Relaxed point defects in Cu2MgSiSe3S (Pmn21)

Each is one defect in a periodic cell, named by the atoms that it adds and removes. Nearby atoms may have rearranged, and its site needn't be the most stable one. Unless it was free, the lattice is the bulk crystal's, which may come from another functional.

One S vacancy (Cu16Mg8S7Se24Si8, charge -2), loosely relaxed in r2SCAN:
63
Lattice="7.8435 6.7287 -6.3954 7.8435 -6.7287 -6.3954 -7.8435 6.7287 -6.3954" pbc="T T T"
S 7.844 4.668 -17.029
Se 5.904 7.954 -16.813
Cu 5.997 5.615 -16.063
Si 3.992 8.906 -15.991
S 3.919 2.035 -13.816
S 11.77 2.035 -13.814
S 3.911 8.731 -13.832
Se 1.788 5.524 -13.575
Se 5.999 5.642 -13.623
Se 7.845 2.402 -13.484
Cu 5.84 8 -12.867
Cu 2.001 1.216 -12.844
Cu 13.687 1.214 -12.842
Cu 5.793 1.251 -12.794
Cu 9.896 1.252 -12.793
Mg 3.888 4.294 -12.831
Si 7.844 4.582 -12.79
Cu 2.043 7.831 -12.849
Si -0.002 4.226 -12.594
S 7.844 -2.042 -10.583
S 7.845 4.695 -10.621
Se 5.689 7.776 -10.471
Se 5.72 1.096 -10.393
Se 9.967 1.097 -10.392
Se 1.941 1.227 -10.419
Se -2.041 7.756 -10.412
Se 2.039 7.751 -10.411
Se 3.881 -2.392 -10.275
Se 11.804 -2.391 -10.274
Se 3.765 4.368 -10.234
Mg 0 3.288 -9.954
Cu 1.845 -1.111 -9.667
Mg 7.843 2.428 -9.672
Cu 5.891 5.437 -9.667
Mg 0 9.131 -9.691
Cu 5.947 -1.26 -9.578
Cu 9.737 -1.258 -9.574
Si 3.853 2.179 -9.597
Si -3.877 8.871 -9.581
Si 3.876 8.871 -9.58
Cu -1.213 5.621 -9.49
Cu 1.196 5.627 -9.484
Se 7.843 -4.533 -7.396
S 3.934 2.002 -7.437
Se 6.054 -1.204 -7.184
Se 1.845 -1.086 -7.227
Se 0 2.456 -7.174
Se -5.994 5.586 -7.234
Se 5.995 5.586 -7.235
Se 7.844 2.345 -7.088
Se -1.871 5.657 -7.123
Se 1.87 5.657 -7.121
Cu 5.801 1.102 -6.454
Cu 2.003 1.273 -6.474
Mg -3.917 4.237 -6.461
Mg 3.918 4.237 -6.462
Mg 3.956 -2.434 -6.436
Si 7.844 4.528 -6.396
Si -0.001 4.586 -6.339
Se 2.154 1.046 -4.077
Se 4.082 -2.362 -3.838
Mg 0.001 2.354 -3.5
Cu 1.955 -1.292 -3.271

One S vacancy (Cu16Mg8S7Se24Si8, charge -1, atomic moments summing to 0.6 μB), loosely relaxed in r2SCAN:
63
Lattice="7.8435 6.7287 -6.3954 7.8435 -6.7287 -6.3954 -7.8435 6.7287 -6.3954" pbc="T T T"
S 7.844 4.662 -17.022
Se 5.83 7.819 -16.776
Cu 5.976 5.501 -16.013
Si 3.987 8.894 -15.978
S 3.929 2.04 -13.816
S 11.76 2.04 -13.815
S 3.943 8.82 -13.82
Se 6.003 5.638 -13.592
Se 1.863 5.691 -13.634
Se 7.845 2.384 -13.483
Cu 9.89 1.15 -12.852
Cu 5.8 1.151 -12.851
Mg 3.882 4.313 -12.887
Cu 2.01 1.276 -12.814
Cu 13.682 1.277 -12.815
Si 7.845 4.557 -12.765
Cu 2.078 7.965 -12.845
Cu 5.784 7.955 -12.788
Si 0 11.309 -12.789
Si 0.009 4.831 -12.366
S 7.844 -1.999 -10.63
S 7.842 4.675 -10.598
Se 2.011 1.093 -10.379
Se 5.711 1.107 -10.428
Se 9.972 1.106 -10.429
Se -2.057 7.726 -10.427
Se 2.059 7.729 -10.429
Se 5.794 7.842 -10.37
Se 3.892 -2.425 -10.291
Se 11.796 -2.429 -10.294
Se 3.73 4.357 -10.289
Cu 1.206 5.105 -10.083
Cu -1.232 5.109 -10.049
Mg 7.842 2.405 -9.675
Cu 5.884 5.483 -9.663
Mg 0 9.127 -9.697
Cu 1.867 -1.224 -9.615
Cu 5.939 -1.232 -9.626
Cu 9.751 -1.233 -9.632
Si 3.853 2.168 -9.582
Mg -0.006 2.686 -9.623
Si -3.891 8.838 -9.578
Si 3.891 8.841 -9.578
S 3.902 2.091 -7.424
Se -1.793 5.61 -7.35
Se 1.789 5.61 -7.352
Se 1.843 -1.091 -7.194
Se 5.991 -1.039 -7.229
Se -6.006 5.673 -7.227
Se 6.006 5.674 -7.228
Se 7.843 2.406 -7.089
Se 0 2.362 -7.03
Se 7.846 -4.147 -6.864
Mg 3.967 -2.416 -6.492
Mg -3.888 4.348 -6.494
Mg 3.886 4.35 -6.497
Cu 2.06 1.228 -6.393
Cu 5.766 1.235 -6.447
Si -0.001 4.557 -6.389
Se 2.048 1.112 -3.974
Se 4.107 -2.374 -3.893
Cu 1.955 -1.247 -3.266
Mg 0 2.548 -3.073

One Se vacancy (Cu16Mg8S8Se23Si8, charge +2), loosely relaxed in r2SCAN:
63
Lattice="7.8435 6.7287 -6.3954 7.8435 -6.7287 -6.3954 -7.8435 6.7287 -6.3954" pbc="T T T"
S 7.804 4.732 -17.026
Se 5.712 7.787 -16.827
Cu 5.93 5.523 -15.964
S 11.762 1.965 -13.854
S 3.945 2.09 -13.765
S 3.928 8.757 -13.833
Se 1.794 5.656 -13.708
Se 6.03 5.836 -13.572
Se 7.708 2.449 -13.498
Mg 3.945 4.394 -12.891
Cu 5.759 1.165 -12.762
Cu 2.082 1.266 -12.801
Cu 13.635 1.259 -12.811
Cu 9.855 1.8 -12.763
Si 7.812 4.634 -12.769
Cu 2.04 7.949 -12.844
Si 0.048 11.381 -12.788
S 7.764 -2.182 -10.621
S -0.02 4.731 -10.648
S 7.858 4.71 -10.621
Se 9.873 1.119 -10.483
Se 5.776 1.04 -10.385
Se 2.087 1.06 -10.414
Se -2.094 7.831 -10.394
Se 2.046 7.847 -10.429
Se 5.755 7.83 -10.447
Se 3.885 -2.387 -10.301
Se 11.736 -2.397 -10.259
Se 4.008 4.307 -10.278
Cu 2.03 5.5 -10.269
Mg -0.034 2.428 -9.865
Cu 9.678 -1.196 -9.757
Mg 7.808 2.469 -9.663
Cu -1.921 5.5 -9.656
Mg -0.011 9.219 -9.679
Cu 5.946 -1.279 -9.616
Cu 1.85 -1.246 -9.628
Si 3.925 2.117 -9.59
Si 11.742 2.148 -9.596
Cu 6.008 5.536 -9.635
Si 3.902 8.902 -9.607
Si -3.938 8.888 -9.517
S 3.891 1.979 -7.439
Se 0.319 2.419 -7.267
Se 1.856 -1.145 -7.233
Se 5.967 -1.078 -7.227
Se -1.857 5.614 -7.249
Se -5.979 5.709 -7.241
Se 6.041 5.701 -7.245
Se 7.832 2.453 -7.068
Se 7.845 -4.332 -7.011
Mg 3.938 -2.501 -6.484
Mg -4.008 4.288 -6.503
Si 7.814 -2.13 -6.408
Cu 2.141 1.077 -6.353
Cu 5.793 1.214 -6.415
Cu -1.82 1.637 -6.417
Mg 4.774 3.804 -6.174
Si -0.797 3.969 -6.132
Se 2.092 1.064 -3.977
Se 3.912 -2.413 -3.903
Cu 1.897 -1.248 -3.236
Mg 0.007 2.343 -3.161

One Se vacancy (Cu16Mg8S8Se23Si8, charge -2), relaxed in r2SCAN:
63
Lattice="7.8435 6.7287 -6.3954 7.8435 -6.7287 -6.3954 -7.8435 6.7287 -6.3954" pbc="T T T"
S 7.836 4.631 -17.04
Se 5.78 7.785 -16.832
Cu 5.915 5.434 -16.092
S 3.945 2.012 -13.857
S 11.883 2.301 -13.865
S 3.833 8.768 -13.871
Se 5.92 5.563 -13.657
Se 1.796 5.628 -13.623
Se 7.922 2.376 -13.425
Cu 10.733 0.495 -13.008
Cu 13.595 1.143 -12.871
Cu 5.854 1.198 -12.874
Mg 3.836 4.242 -12.856
Cu 5.658 7.862 -12.864
Cu 2.055 1.244 -12.842
Si 7.784 4.541 -12.793
Cu 1.989 7.915 -12.79
S -0.019 4.692 -10.653
S 7.755 -2.093 -10.555
Se 9.985 0.987 -10.625
S 7.76 4.691 -10.625
Se 11.697 -2.415 -10.378
Se 3.891 -2.343 -10.395
Se 2.076 1.109 -10.423
Se 5.713 1.127 -10.42
Se -2.09 7.816 -10.434
Se 5.739 7.824 -10.445
Se 3.803 4.378 -10.274
Se 2.112 7.8 -10.349
Mg 7.899 2.384 -9.785
Cu 1.843 -1.217 -9.659
Mg -0.02 2.468 -9.661
Cu 9.654 -1.271 -9.632
Cu 5.895 -1.198 -9.631
Si 11.743 2.086 -9.635
Cu -1.874 5.474 -9.596
Cu 5.862 5.52 -9.581
Si 3.938 8.974 -9.608
Mg -0.001 9.139 -9.603
Si 3.889 2.22 -9.533
Cu 2.909 6.09 -8.705
S 3.845 2.214 -7.385
Se 1.76 -1.056 -7.247
Se 5.974 -1 -7.227
Se 7.847 2.39 -7.162
Se -5.956 5.639 -7.223
Se -1.598 5.632 -7.216
Se 5.943 5.56 -7.174
Se 7.82 -4.343 -7.078
Se -0.16 2.269 -7.111
Mg -3.743 4.337 -6.6
Mg 3.178 4.617 -6.613
Cu 1.961 1.273 -6.49
Mg 3.879 -2.259 -6.443
Si 7.78 -2.156 -6.366
Cu 5.74 1.34 -6.449
Si 7.846 4.572 -6.426
Si 0.355 4.455 -6.349
Se 2.065 1.06 -4.06
Se 3.893 -2.424 -3.865
Mg -0.004 2.416 -3.264
Cu 1.815 -1.245 -3.238
Si 3.9 2.166 -3.229

One Se vacancy (Cu16Mg8S8Se23Si8, charge +1, atomic moments summing to 0.7 μB), relaxed in r2SCAN:
63
Lattice="7.8435 6.7287 -6.3954 7.8435 -6.7287 -6.3954 -7.8435 6.7287 -6.3954" pbc="T T T"
S 7.816 4.72 -17.023
Se 5.718 7.788 -16.825
Cu 5.939 5.509 -15.966
S 3.895 8.758 -13.852
S 11.772 1.972 -13.848
S 3.926 2.108 -13.778
Se 1.809 5.644 -13.699
Se 6.031 5.818 -13.575
Se 7.725 2.452 -13.493
Mg 3.961 4.39 -12.884
Cu 2.08 1.234 -12.816
Cu 5.743 1.202 -12.768
Cu 13.645 1.251 -12.808
Cu 9.868 1.797 -12.759
Si 7.815 4.634 -12.775
Cu 2.027 7.936 -12.843
Si 0.078 11.364 -12.785
S -0.022 4.703 -10.663
S 7.788 -2.147 -10.615
S 7.864 4.699 -10.621
Se 9.876 1.116 -10.487
Se 5.765 1.031 -10.393
Se 2.073 1.063 -10.425
Se -2.1 7.842 -10.41
Se 2.042 7.841 -10.423
Se 5.745 7.796 -10.43
Se 3.868 -2.392 -10.288
Se 11.738 -2.389 -10.271
Se 4.006 4.301 -10.269
Cu 2.02 5.491 -10.288
Cu 9.677 -1.194 -9.751
Mg -0.038 2.427 -9.772
Mg 7.8 2.454 -9.676
Cu -1.905 5.5 -9.664
Mg -0.016 9.21 -9.671
Cu 5.943 -1.305 -9.622
Cu 1.845 -1.234 -9.609
Si 3.918 2.105 -9.592
Si 11.739 2.15 -9.605
Cu 6.013 5.511 -9.621
Si 3.909 8.892 -9.607
Si -3.948 8.897 -9.529
S 3.894 1.951 -7.445
Se 0.329 2.514 -7.252
Se -1.794 5.706 -7.285
Se 1.853 -1.119 -7.218
Se 5.978 -1.086 -7.228
Se -5.934 5.668 -7.23
Se 6.065 5.683 -7.232
Se 7.836 2.439 -7.077
Se 7.849 -4.349 -7.039
Mg 3.933 -2.487 -6.494
Mg -3.863 4.307 -6.509
Si 7.823 -2.154 -6.418
Cu 2.088 1.127 -6.355
Cu 5.805 1.212 -6.427
Cu -1.871 1.687 -6.411
Mg 4.772 3.782 -6.182
Si -0.992 3.934 -6.053
Se 2.079 1.07 -3.975
Se 3.92 -2.41 -3.915
Cu 1.903 -1.245 -3.233
Mg -0.015 2.385 -3.199

One Se vacancy (Cu16Mg8S8Se23Si8, charge -1, atomic moments summing to 0.6 μB), relaxed in r2SCAN:
63
Lattice="7.8435 6.7287 -6.3954 7.8435 -6.7287 -6.3954 -7.8435 6.7287 -6.3954" pbc="T T T"
S 7.831 4.649 -17.023
Se 5.792 7.81 -16.827
Cu 5.914 5.472 -16.056
S 3.888 2.151 -13.86
S 3.917 8.729 -13.859
S 11.718 2.004 -13.821
Se 1.799 5.648 -13.633
Se 6.036 5.705 -13.634
Se 7.871 2.365 -13.459
Cu 5.747 1.282 -12.885
Mg 3.92 4.384 -12.865
Cu 5.923 8.114 -12.905
Cu 2.054 1.25 -12.839
Cu 13.641 1.282 -12.846
Si 7.839 4.544 -12.813
Cu 2.062 7.901 -12.774
Si 0.027 11.294 -12.789
Si -0.041 4.584 -12.745
S 7.755 -2.03 -10.562
Se 9.941 1.017 -10.577
S 0.007 4.742 -10.626
S 7.837 4.658 -10.645
Se 5.766 7.84 -10.474
Se 11.714 -2.372 -10.421
Se 2.071 1.105 -10.416
Se 5.73 1.113 -10.448
Se -2.104 7.828 -10.432
Se 3.892 -2.407 -10.301
Se 2.111 7.732 -10.328
Se 3.891 4.356 -10.244
Mg 7.887 2.383 -9.731
Mg -0.002 2.517 -9.664
Cu 5.982 5.528 -9.663
Cu 1.845 -1.216 -9.634
Cu 5.905 -1.186 -9.596
Cu 9.669 -1.236 -9.646
Si 11.741 2.091 -9.633
Cu -1.901 5.487 -9.633
Mg 0.004 9.129 -9.638
Si 3.914 2.168 -9.548
Si 3.94 8.891 -9.548
Cu 2.537 5.742 -8.82
S 3.929 2.124 -7.4
Se 5.955 -1.063 -7.199
Se 1.826 -1.05 -7.223
Se -5.966 5.646 -7.215
Se -1.903 5.698 -7.23
Se 6.071 5.677 -7.248
Se 7.845 -4.312 -7.098
Se 7.891 2.388 -7.115
Se 0.087 2.651 -7.092
Mg 3.804 4.512 -6.713
Cu 1.841 6.407 -6.643
Mg 3.89 -2.478 -6.502
Cu 2.013 1.291 -6.454
Mg -3.892 4.249 -6.494
Cu 5.81 1.27 -6.444
Si 0.106 4.903 -6.345
Se 2.069 1.082 -4.036
Se 3.896 -2.441 -3.907
Mg -0.009 2.448 -3.293
Cu 1.865 -1.238 -3.231
Si 3.901 2.208 -3.235

One Si vacancy (Cu16Mg8S8Se24Si7, charge -4), relaxed in r2SCAN:
63
Lattice="7.8435 6.7287 -6.3954 7.8435 -6.7287 -6.3954 -7.8435 6.7287 -6.3954" pbc="T T T"
S 7.844 4.648 -17.047
Se 5.807 7.859 -16.816
Cu 5.952 5.5 -16.082
S 3.882 2.075 -13.841
S 11.807 2.074 -13.842
S 3.94 8.782 -13.832
Se 5.995 5.573 -13.655
Se 1.85 5.67 -13.503
Se 7.845 2.326 -13.404
Cu 5.686 1.074 -12.878
Cu 10.001 1.074 -12.879
Mg 3.918 4.281 -12.879
Cu 5.884 7.917 -12.937
Cu 1.995 1.247 -12.84
Cu 13.694 1.246 -12.841
Si 7.845 4.519 -12.804
Cu 2.048 8.027 -12.832
Si 0 4.54 -12.717
S 7.844 -1.863 -10.6
S 7.845 4.645 -10.635
S 0.001 4.661 -10.578
Se 5.747 7.81 -10.455
Se 5.706 1.025 -10.424
Se 9.981 1.025 -10.425
Se 2.042 1.129 -10.42
Se -2.069 7.848 -10.428
Se 2.071 7.846 -10.43
Se 3.944 -2.387 -10.295
Se 11.743 -2.387 -10.297
Se 3.934 4.331 -10.321
Mg 7.844 2.334 -9.79
Cu 1.891 -1.227 -9.685
Si 3.928 2.163 -9.587
Si 11.762 2.16 -9.59
Cu -1.907 5.52 -9.551
Cu 5.97 5.517 -9.641
Si 3.933 8.899 -9.599
Mg 0.002 9.144 -9.591
Cu 6.049 -1.305 -9.473
Cu 9.639 -1.303 -9.472
Cu 1.906 5.524 -9.548
Mg 0.003 2.481 -9.364
S 3.907 2.052 -7.434
Se 1.851 -1.154 -7.258
Se 7.844 -4.304 -7.208
Se 7.845 2.406 -7.17
Se -5.994 5.635 -7.219
Se -1.805 5.615 -7.228
Se 1.805 5.613 -7.225
Se 5.998 5.635 -7.219
Se 5.994 -1.059 -7.109
Se 0 2.416 -6.925
Mg 3.927 -2.449 -6.485
Cu 1.962 1.192 -6.542
Mg -3.764 4.371 -6.538
Mg 3.766 4.372 -6.541
Cu 5.799 1.296 -6.435
Si 7.845 4.57 -6.421
Se 2.1 1.083 -4.06
Se 3.908 -2.4 -3.925
Mg 0.002 2.653 -3.563
Cu 1.873 -1.208 -3.244
Si 3.914 2.172 -3.202

One Si vacancy (Cu16Mg8S8Se24Si7, charge -3, atomic moments summing to 0.8 μB), relaxed in r2SCAN:
63
Lattice="7.8435 6.7287 -6.3954 7.8435 -6.7287 -6.3954 -7.8435 6.7287 -6.3954" pbc="T T T"
S 7.844 4.66 -17.04
Se 5.799 7.849 -16.824
Cu 5.949 5.499 -16.076
Si 3.931 8.888 -15.978
S 3.891 2.053 -13.833
S 11.799 2.053 -13.834
S 3.95 8.779 -13.824
Se 5.996 5.583 -13.647
Se 1.854 5.662 -13.513
Se 7.845 2.357 -13.418
Cu 5.723 1.104 -12.879
Cu 9.966 1.104 -12.879
Mg 3.919 4.272 -12.869
Cu 5.9 7.926 -12.928
Cu 1.988 1.244 -12.849
Cu 13.701 1.243 -12.849
Si 0.001 4.534 -12.751
Si 7.844 4.542 -12.786
Cu 2.054 8.018 -12.831
S 7.845 -1.846 -10.64
S 0 4.632 -10.604
S 7.845 4.651 -10.617
Se 5.706 1.04 -10.419
Se 9.981 1.039 -10.419
Se 2.047 1.119 -10.429
Se -2.069 7.842 -10.425
Se 2.071 7.842 -10.426
Se 5.75 7.809 -10.45
Se 3.953 -2.391 -10.286
Se 11.734 -2.391 -10.285
Se 3.925 4.338 -10.299
Mg 7.844 2.346 -9.762
Cu 1.895 -1.229 -9.678
Si 3.914 2.161 -9.582
Cu -1.877 5.494 -9.574
Cu 1.876 5.497 -9.573
Cu 5.973 5.518 -9.627
Si 3.935 8.891 -9.597
Mg 0.001 9.16 -9.606
Cu 6.057 -1.301 -9.494
Cu 9.63 -1.299 -9.491
Mg 0.001 2.437 -9.388
S 3.898 2.05 -7.428
Se -1.77 5.654 -7.26
Se 1.772 5.654 -7.26
Se 7.844 -4.309 -7.227
Se 1.848 -1.145 -7.25
Se -5.976 5.622 -7.207
Se 5.978 5.622 -7.208
Se 5.991 -1.066 -7.121
Se 7.844 2.401 -7.148
Se 0.001 2.456 -6.938
Mg 3.926 -2.456 -6.475
Cu 1.947 1.2 -6.532
Mg -3.724 4.346 -6.512
Mg 3.727 4.345 -6.511
Cu 5.793 1.286 -6.435
Si 7.845 4.569 -6.413
Se 2.095 1.081 -4.054
Se 3.918 -2.393 -3.905
Mg 0.001 2.663 -3.585
Cu 1.872 -1.209 -3.23
Si 3.911 2.162 -3.201

One interstitial S atom (Cu16Mg8S9Se24Si8, charge -2), loosely relaxed in r2SCAN:
65
Lattice="7.8435 6.7287 -6.3954 7.8435 -6.7287 -6.3954 -7.8435 6.7287 -6.3954" pbc="T T T"
S 7.865 4.703 -16.966
Se 5.896 7.895 -16.789
Cu 5.987 5.559 -15.975
Si 4.011 8.929 -15.996
S 3.88 2.004 -13.955
S 11.666 2.005 -13.817
S 3.979 8.843 -13.84
Se 1.833 5.767 -13.688
Se 5.888 5.524 -13.553
Cu 1.34 1.303 -13.505
Se 7.768 2.369 -13.438
Cu 5.825 7.876 -12.912
Cu 9.797 1.23 -12.827
Cu 13.578 1.234 -12.772
Cu 5.679 1.278 -12.794
Cu 2.108 8.016 -12.842
Mg 3.611 4.135 -12.708
Si 0.173 4.416 -12.704
Si 7.778 4.536 -12.716
Si 0.006 11.334 -12.733
S 1.548 2.886 -11.956
S 7.851 -2.039 -10.67
S 7.844 4.668 -10.561
S -0.189 4.917 -10.54
Se 5.739 7.66 -10.502
Se 5.843 1.106 -10.383
Se 10.007 1.112 -10.433
Se 2.117 7.782 -10.435
Se -1.975 7.904 -10.404
Se 11.784 -2.32 -10.321
Se 4.042 -2.483 -10.248
Se 3.953 4.283 -10.101
Se 2.281 0.752 -9.996
Mg 0.326 2.569 -9.862
Cu 9.715 -1.202 -9.666
Mg 7.921 2.422 -9.631
Cu 1.821 5.43 -9.643
Cu -2.036 5.634 -9.553
Si 3.977 8.799 -9.576
Si -3.823 8.957 -9.642
Mg 0.11 9.188 -9.616
Cu 1.962 -1.577 -9.469
Cu 6.048 -1.179 -9.528
Cu 5.982 5.431 -9.538
Si 3.978 2.06 -9.425
Se 7.214 -4.114 -7.687
S 4.007 2.077 -7.272
Se 0.003 2.417 -7.163
Se -6.024 5.713 -7.195
Se -1.9 5.679 -7.168
Se 1.8 5.666 -7.237
Se 6.008 5.669 -7.152
Se 1.803 -1.171 -7.12
Se 6.072 -1.016 -7.144
Se 7.899 2.449 -7.056
Mg 4.037 -2.428 -6.542
Cu 2.042 1.219 -6.484
Mg 3.903 4.348 -6.491
Cu 5.895 1.23 -6.386
Mg -3.959 4.335 -6.431
Si -0.033 4.587 -6.411
Se 2.217 1.054 -4.1
Se 3.907 -2.372 -3.929
Mg 0.041 2.333 -3.665
Cu 1.884 -1.234 -3.201

One interstitial S atom (Cu16Mg8S9Se24Si8, charge -1, atomic moments summing to 0.8 μB), loosely relaxed in r2SCAN:
65
Lattice="7.8435 6.7287 -6.3954 7.8435 -6.7287 -6.3954 -7.8435 6.7287 -6.3954" pbc="T T T"
S 7.851 4.697 -16.967
Se 5.883 7.889 -16.805
Cu 5.977 5.558 -15.988
Si 4 8.92 -15.997
S 3.921 2.027 -13.922
S 11.692 2.028 -13.833
S 3.974 8.824 -13.843
Se 1.818 5.798 -13.699
Se 5.907 5.549 -13.567
Cu 1.656 1.384 -13.429
Se 7.78 2.368 -13.444
Cu 5.826 7.891 -12.901
Cu 9.826 1.231 -12.843
Cu 5.719 1.251 -12.772
Cu 13.572 1.255 -12.798
Cu 2.093 8.044 -12.839
Mg 3.68 4.229 -12.742
Si 0.161 4.481 -12.698
Si 7.778 4.533 -12.719
Si -0.014 11.332 -12.729
S 1.591 3 -11.931
S 7.855 -2.025 -10.664
S 7.824 4.657 -10.565
S -0.197 4.915 -10.537
Se 5.72 7.675 -10.496
Se 5.827 1.074 -10.365
Se 10.001 1.117 -10.449
Se 2.097 7.773 -10.434
Se -2.013 7.892 -10.411
Se 4.004 -2.479 -10.268
Se 11.772 -2.334 -10.313
Se 3.966 4.27 -10.111
Se 2.245 0.758 -10.039
Mg 0.276 2.551 -9.838
Cu 9.721 -1.185 -9.674
Cu 1.831 5.397 -9.657
Mg 7.909 2.409 -9.635
Si 3.946 8.808 -9.593
Mg 0.079 9.178 -9.626
Cu 1.941 -1.555 -9.467
Cu 6.021 -1.232 -9.548
Cu 5.979 5.449 -9.533
Cu -2.046 5.633 -9.546
Si 3.963 2.043 -9.436
Se 7.418 -4.246 -7.584
S 3.999 2.053 -7.282
Se 6.062 -1.085 -7.166
Se -6.029 5.693 -7.207
Se -1.901 5.674 -7.169
Se 1.8 5.663 -7.246
Se 5.996 5.672 -7.151
Se 1.793 -1.155 -7.12
Se 0.003 2.421 -7.149
Se 7.878 2.447 -7.058
Mg 3.983 -2.427 -6.509
Cu 2.037 1.225 -6.47
Mg 3.893 4.331 -6.492
Cu 5.885 1.181 -6.404
Mg -3.957 4.313 -6.449
Si -0.032 4.593 -6.41
Se 2.17 1.053 -4.07
Se 3.898 -2.374 -3.911
Mg -0.004 2.359 -3.691
Cu 1.863 -1.254 -3.212
Si 3.984 2.216 -3.249

One interstitial Se atom (Cu16Mg8S8Se25Si8, charge -2), loosely relaxed in r2SCAN:
65
Lattice="7.8435 6.7287 -6.3954 7.8435 -6.7287 -6.3954 -7.8435 6.7287 -6.3954" pbc="T T T"
S 7.806 4.698 -16.976
Se 5.772 7.942 -16.787
Cu 5.877 5.587 -16.095
Se 1.729 5.884 -13.981
S 3.892 2.169 -13.903
S 3.909 8.801 -13.871
S 11.729 2.003 -13.839
Se 6.032 5.67 -13.661
Se 7.758 2.347 -13.487
Mg 3.777 4.533 -13.2
Cu 9.842 1.2 -12.858
Cu 2.02 8.026 -12.897
Cu 5.825 8.006 -12.947
Cu 2.098 1.19 -12.818
Cu 5.681 1.223 -12.826
Cu 13.656 1.447 -12.768
Si 7.837 4.527 -12.808
Si 0.025 11.35 -12.734
Si 0.377 4.587 -12.534
Se 2.33 4.129 -11.24
S 7.919 -2.125 -10.742
S 7.922 4.672 -10.677
Se 9.791 1.233 -10.461
S -0.516 4.857 -10.522
Se 2.02 7.872 -10.482
Se 5.751 7.879 -10.521
Se 5.769 0.72 -10.448
Se 2.162 0.884 -10.38
Se -2.152 7.853 -10.403
Se 3.946 -2.45 -10.26
Cu 9.794 -1.118 -9.948
Mg 0.303 2.656 -9.893
Mg -0.053 9.173 -9.67
Cu 6.094 -1.503 -9.557
Cu 1.885 -1.363 -9.602
Si 11.694 2.193 -9.636
Mg 7.367 2.544 -9.61
Cu 1.42 5.685 -9.618
Si 3.879 8.849 -9.59
Se 4.839 3.907 -9.469
Cu -2.322 5.623 -9.526
Cu 6.495 5.918 -9.458
Si 4.043 1.811 -9.402
S 3.856 1.644 -7.258
Se 0.015 2.39 -7.273
Se 1.872 5.61 -7.295
Se 1.842 -1.187 -7.222
Se 6.161 -1.23 -7.204
Se -5.934 5.608 -7.186
Se -1.87 5.635 -7.196
Se 7.773 2.451 -7.055
Se 6.13 5.858 -7.103
Se 7.926 -4.313 -7.022
Mg 4.087 4.105 -6.941
Mg 4.043 -2.444 -6.509
Si 0.024 4.529 -6.486
Cu 5.852 1.025 -6.411
Cu 1.866 1.109 -6.374
Mg -3.887 4.253 -6.441
Se 3.935 4.359 -4.159
Se 1.984 1.144 -3.991
Se 3.727 -2.375 -3.946
Si 3.869 2.248 -3.263
Cu 1.804 -1.121 -3.178
Mg -0.076 2.493 -3.17

One interstitial Se atom (Cu16Mg8S8Se25Si8, charge -1, atomic moments summing to 0.8 μB), relaxed in r2SCAN:
65
Lattice="7.8435 6.7287 -6.3954 7.8435 -6.7287 -6.3954 -7.8435 6.7287 -6.3954" pbc="T T T"
S 7.82 4.699 -16.981
Se 5.77 7.911 -16.79
Cu 5.891 5.56 -16.082
S 3.905 2.191 -13.884
Se 1.715 5.865 -13.944
S 3.91 8.791 -13.86
S 11.729 1.995 -13.835
Se 6.031 5.675 -13.651
Se 7.766 2.36 -13.47
Mg 3.786 4.545 -13.156
Cu 2.001 8.027 -12.908
Cu 5.821 8.005 -12.923
Cu 2.12 1.215 -12.805
Cu 5.692 1.224 -12.817
Cu 9.843 1.211 -12.84
Cu 13.643 1.407 -12.771
Si 7.844 4.543 -12.804
Si 0.027 11.343 -12.737
Si 0.257 4.57 -12.613
Se 2.29 4.147 -11.19
S 7.931 -2.131 -10.73
S 7.968 4.686 -10.667
S -0.499 4.835 -10.541
Se 5.744 7.849 -10.506
Se 2.018 7.885 -10.492
Se 5.783 0.719 -10.44
Se 2.166 0.907 -10.387
Se 9.803 1.229 -10.444
Se -2.141 7.867 -10.4
Se 3.951 -2.454 -10.258
Cu 9.801 -1.112 -9.922
Mg 0.229 2.591 -9.868
Cu 6.095 -1.511 -9.572
Cu 1.894 -1.347 -9.614
Si 11.709 2.179 -9.619
Mg 7.396 2.548 -9.638
Se 4.796 3.924 -9.59
Cu 1.417 5.705 -9.645
Si 3.886 8.845 -9.585
Mg -0.053 9.188 -9.649
Cu -2.288 5.634 -9.529
Cu 6.49 5.866 -9.462
Si 4.06 1.813 -9.412
S 3.875 1.687 -7.271
Se 1.839 5.634 -7.3
Se 1.841 -1.162 -7.232
Se 6.121 -1.217 -7.219
Se 0.014 2.387 -7.249
Se -5.936 5.62 -7.184
Se -1.873 5.636 -7.187
Se 7.772 2.453 -7.075
Se 6.115 5.827 -7.114
Se 7.91 -4.337 -7.027
Mg 4.057 4.139 -6.97
Mg 4.005 -2.453 -6.528
Si 0.013 4.526 -6.472
Cu 1.892 1.126 -6.375
Cu 5.857 1.052 -6.407
Mg -3.898 4.25 -6.437
Se 3.94 4.362 -4.154
Se 3.782 -2.387 -3.953
Se 2.005 1.141 -3.988
Si 3.873 2.261 -3.252
Cu 1.871 -1.132 -3.178
Mg -0.074 2.469 -3.191
